Relaxed structures from a DFT study of SiMe2Cl2 adsorbed on amorphous SiO2 with 4.1 OH per nm²

They can include metastable forms and reference structures, such as a clean host or a free molecule. Learned potentials proposed many of the starting structures, and made any amorphous part.

A slab (C2Cl2H18O60Si30), relaxed in r2SCAN+rVV10 with the first 34 atoms held:
112
Lattice="12.0481 0 0 -0.1842 12.0409 0 0 0 32" pbc="T T F"
H 6.495 8.504 5
H 1.397 2.37 5.221
H 5.891 4.253 5.189
H 11.44 11.547 5.236
O 0.269 11.591 5.618
O 0.771 2.226 5.933
O 8.161 3.645 6.092
H 10.633 4.226 6.212
Si 6.606 3.958 6.436
Si 6.571 8.685 6.449
Si 0.771 0.764 6.654
O 7.192 10.182 6.744
H 2.94 4.14 6.884
Si 9.444 3.98 7.027
O 5.941 2.668 7.147
O 7.549 7.546 7.092
O 5.076 8.57 7.086
O 2.237 0.405 7.21
O 6.488 5.182 7.481
O 9.145 0.083 7.704
O 11.695 0.874 7.784
O 9.067 5.368 7.81
O 3.884 10.753 7.875
O 9.703 2.679 7.951
Si 7.654 6.183 7.968
Si 7.948 10.878 8
Si 3.326 0.06 8.346
Si 10.2 1.178 8.301
Si 4.285 9.267 8.312
O 8.806 9.659 8.647
O 2.967 8.441 8.835
O 6.863 11.426 9.101
O 5.329 9.28 9.562
O 2.308 11.819 9.685
Si 3.016 4.298 8.33
O 3.016 5.893 8.464
O 4.472 1.163 8.659
Si 5.366 2.514 8.669
O 4.383 3.745 8.989
O 1.802 3.602 9.15
O 7.315 6.418 9.534
Si 2.846 7.023 9.574
O 6.527 2.619 9.813
O 10.353 1.098 9.902
Si 9.197 9.467 10.214
O 1.398 6.798 10.273
O 11.726 3.287 10.546
O 10.686 9.986 10.49
O 4.125 7.033 10.587
Si 1.294 3.319 10.665
O 8.996 7.954 10.714
Si 7.111 11.488 10.705
O 9.043 3.182 10.772
Si 10.455 2.367 10.913
Si 4.957 8.405 10.913
O 7.973 0.858 11.037
Si 7.614 2.43 11.006
Si 7.649 7.079 10.964
Si 2.007 0.288 11.138
O 8.178 10.354 11.101
O 1.948 1.922 11.198
O 0.329 11.793 11.366
O 6.402 7.992 11.494
O 1.685 4.588 11.635
Si 1.162 6.134 11.739
O 5.87 11.328 11.731
Si 11.429 10.574 11.799
O 3.971 9.268 11.851
O 7.927 6.036 12.162
O 11.7 6.163 12.343
O 0.25 9.324 12.342
O 2.762 11.631 12.265
O 10.729 1.833 12.404
O 7.141 2.75 12.522
O 1.959 7.176 12.714
O 10.351 11.21 12.854
Si 3.371 10.289 12.957
H 3.84 5.184 13.172
Si 1.177 8.467 13.364
Si 5.962 11.273 13.382
Si 10.335 0.68 13.467
H 5.062 3.94 13.485
H 8.022 10.398 13.53
Si 8.246 6.438 13.717
O 9.694 7.186 13.733
O 8.787 0.961 13.835
Si 11.197 6.63 13.839
Si 7.413 1.846 13.876
C 4.442 4.711 13.948
O 2.291 9.504 13.884
O 7.13 10.244 13.862
O 4.574 10.691 13.939
O 6.257 0.723 13.961
H 7.008 8.286 14.153
H 5.1 5.471 14.38
O 7.101 7.347 14.378
O 0.139 7.793 14.415
Cl 2.082 2.588 14.48
O 8.395 5.081 14.608
O 11.31 0.733 14.75
O 11.149 5.354 14.854
H 9.295 4.948 14.95
H 11.644 1.577 15.062
H 7.583 3.699 15.053
O 7.29 2.772 15.172
Si 3.392 3.987 15.275
H -0.072 5.111 15.293
Cl 2.163 5.503 16.021
H 4.906 2.398 16.328
C 4.283 3.219 16.687
H 4.939 3.953 17.16
H 3.584 2.84 17.432

A slab (C2Cl2H18O60Si30), relaxed in r2SCAN+rVV10 with the first 34 atoms held:
112
Lattice="12.0481 0 0 -0.1842 12.0409 0 0 0 32" pbc="T T F"
H 6.495 8.504 5
H 1.397 2.37 5.221
H 5.891 4.253 5.189
H 11.44 11.547 5.236
O 0.269 11.591 5.618
O 0.771 2.226 5.933
O 8.161 3.645 6.092
H 10.633 4.226 6.212
Si 6.606 3.958 6.436
Si 6.571 8.685 6.449
Si 0.771 0.764 6.654
O 7.192 10.182 6.744
H 2.94 4.14 6.884
Si 9.444 3.98 7.027
O 5.941 2.668 7.147
O 7.549 7.546 7.092
O 5.076 8.57 7.086
O 2.237 0.405 7.21
O 6.488 5.182 7.481
O 9.145 0.083 7.704
O 11.695 0.874 7.784
O 9.067 5.368 7.81
O 3.884 10.753 7.875
O 9.703 2.679 7.951
Si 7.654 6.183 7.968
Si 7.948 10.878 8
Si 3.326 0.06 8.346
Si 10.2 1.178 8.301
Si 4.285 9.267 8.312
O 8.806 9.659 8.647
O 2.967 8.441 8.835
O 6.863 11.426 9.101
O 5.329 9.28 9.562
O 2.308 11.819 9.685
Si 3.01 4.289 8.33
O 2.998 5.884 8.471
O 4.472 1.163 8.659
Si 5.366 2.514 8.669
O 4.382 3.745 8.99
O 1.8 3.572 9.139
O 7.317 6.418 9.535
Si 2.84 7.023 9.573
O 6.529 2.62 9.81
O 10.351 1.094 9.903
Si 9.198 9.468 10.213
O 1.388 6.814 10.269
O 10.687 9.985 10.49
O 11.729 3.273 10.558
O 4.123 7.029 10.582
Si 1.298 3.309 10.66
O 8.997 7.955 10.714
Si 7.109 11.487 10.705
O 9.044 3.177 10.779
Si 10.454 2.356 10.922
Si 4.957 8.401 10.911
O 7.967 0.857 11.041
Si 7.612 2.43 11.007
Si 7.652 7.078 10.964
Si 2.009 0.283 11.141
O 8.178 10.355 11.101
O 1.955 1.918 11.214
O 0.33 11.788 11.367
O 6.401 7.988 11.493
O 1.698 4.593 11.602
Si 1.163 6.132 11.729
O 5.867 11.321 11.728
Si 11.429 10.57 11.801
O 3.97 9.261 11.85
O 7.938 6.038 12.162
O 11.705 6.143 12.342
O 0.245 9.319 12.35
O 2.763 11.624 12.269
O 10.722 1.82 12.413
O 7.127 2.756 12.518
O 1.959 7.169 12.709
O 10.349 11.208 12.852
Si 3.368 10.278 12.958
H 3.864 5.259 13.118
H 4.621 3.656 13.22
Si 1.174 8.455 13.367
Si 5.955 11.271 13.379
Si 10.311 0.669 13.474
H 8.015 10.389 13.511
Si 8.248 6.434 13.721
O 8.765 0.971 13.836
C 4.354 4.551 13.785
Si 11.199 6.606 13.839
O 9.7 7.176 13.753
Si 7.388 1.854 13.873
O 2.289 9.493 13.885
O 7.128 10.25 13.862
O 4.571 10.683 13.939
O 6.235 0.726 13.951
H 5.275 5.014 14.152
H 6.999 8.276 14.156
O 7.099 7.338 14.378
O 0.14 7.771 14.413
Cl 1.567 3.137 14.569
O 8.386 5.072 14.606
O 11.27 0.695 14.771
O 11.133 5.32 14.837
H 9.298 4.918 14.91
H 11.926 4.779 14.953
H 7.565 3.7 15.056
O 7.263 2.775 15.172
Si 3.3 4.125 15.233
H 11.357 1.493 15.293
H 4.401 2.102 16.029
Cl 2.603 5.858 16.103
C 4.088 3.04 16.493
H 4.98 3.523 16.896
H 3.402 2.821 17.311
